Relaxed structures: TiBrCl

One point defect at a time was put into TiBrCl: Cl vacancy; Ti vacancy; Ti-on-Br antisite. The perfect cell has 24 atoms. Its lattice was held, and the atoms relaxed.

A neutral Cl vacancy in TiBrCl (P4/nmm), 24-atom cell, spin-polarized, relaxed in LDA (Quantum ESPRESSO):
{"group": "I-4m2", "cell": {"a": 8.821, "c": 12.43}, "sites": [["Br", "2a", 0, 0, 0], ["Br", "2b", 0, 0, 0.5], ["Br", "4f", 0, 0.5, 0.5254], ["Br", "8g", 0.2483, 0.2483, 0.5], ["Cl", "2c", 0, 0.5, 0.25], ["Cl", "4e", 0, 0, 0.2497], ["Cl", "8h", 0.2339, 0.2661, 0.75], ["Ti", "8i", 0, 0.243, 0.6311], ["Ti", "8i", 0, 0.2469, 0.1271]]}

A neutral Ti vacancy in TiBrCl (P4/nmm), 24-atom cell, spin-polarized, relaxed in LDA (Quantum ESPRESSO):
{"group": "I4mm", "cell": {"a": 8.821, "c": 12.43}, "sites": [["Br", "8d", 0, 0.2453, 0.4974], ["Br", "8d", 0, 0.2588, 0.0064], ["Cl", "8d", 0, 0.2422, 0.2529], ["Cl", "8d", 0, 0.2744, 0.7416], ["Ti", "2a", 0, 0, 0.3685], ["Ti", "4b", 0, 0.5, 0.3706], ["Ti", "8c", 0.2494, 0.2494, 0.1318]]}

A neutral Ti-on-Br antisite in TiBrCl (P4/nmm), 24-atom cell, spin-polarized, relaxed in LDA (Quantum ESPRESSO):
{"group": "I-4m2", "cell": {"a": 8.821, "c": 12.43}, "sites": [["Br", "2b", 0, 0, 0.5], ["Br", "4f", 0, 0.5, 0.0017], ["Br", "8g", 0.2201, 0.2201, 0], ["Cl", "2c", 0, 0.5, 0.25], ["Cl", "2d", 0, 0.5, 0.75], ["Cl", "4e", 0, 0, 0.2104], ["Cl", "8h", 0.2493, 0.2507, 0.75], ["Ti", "2a", 0, 0, 0], ["Ti", "8i", 0, 0.2536, 0.1347], ["Ti", "8i", 0, 0.2617, 0.6331]]}
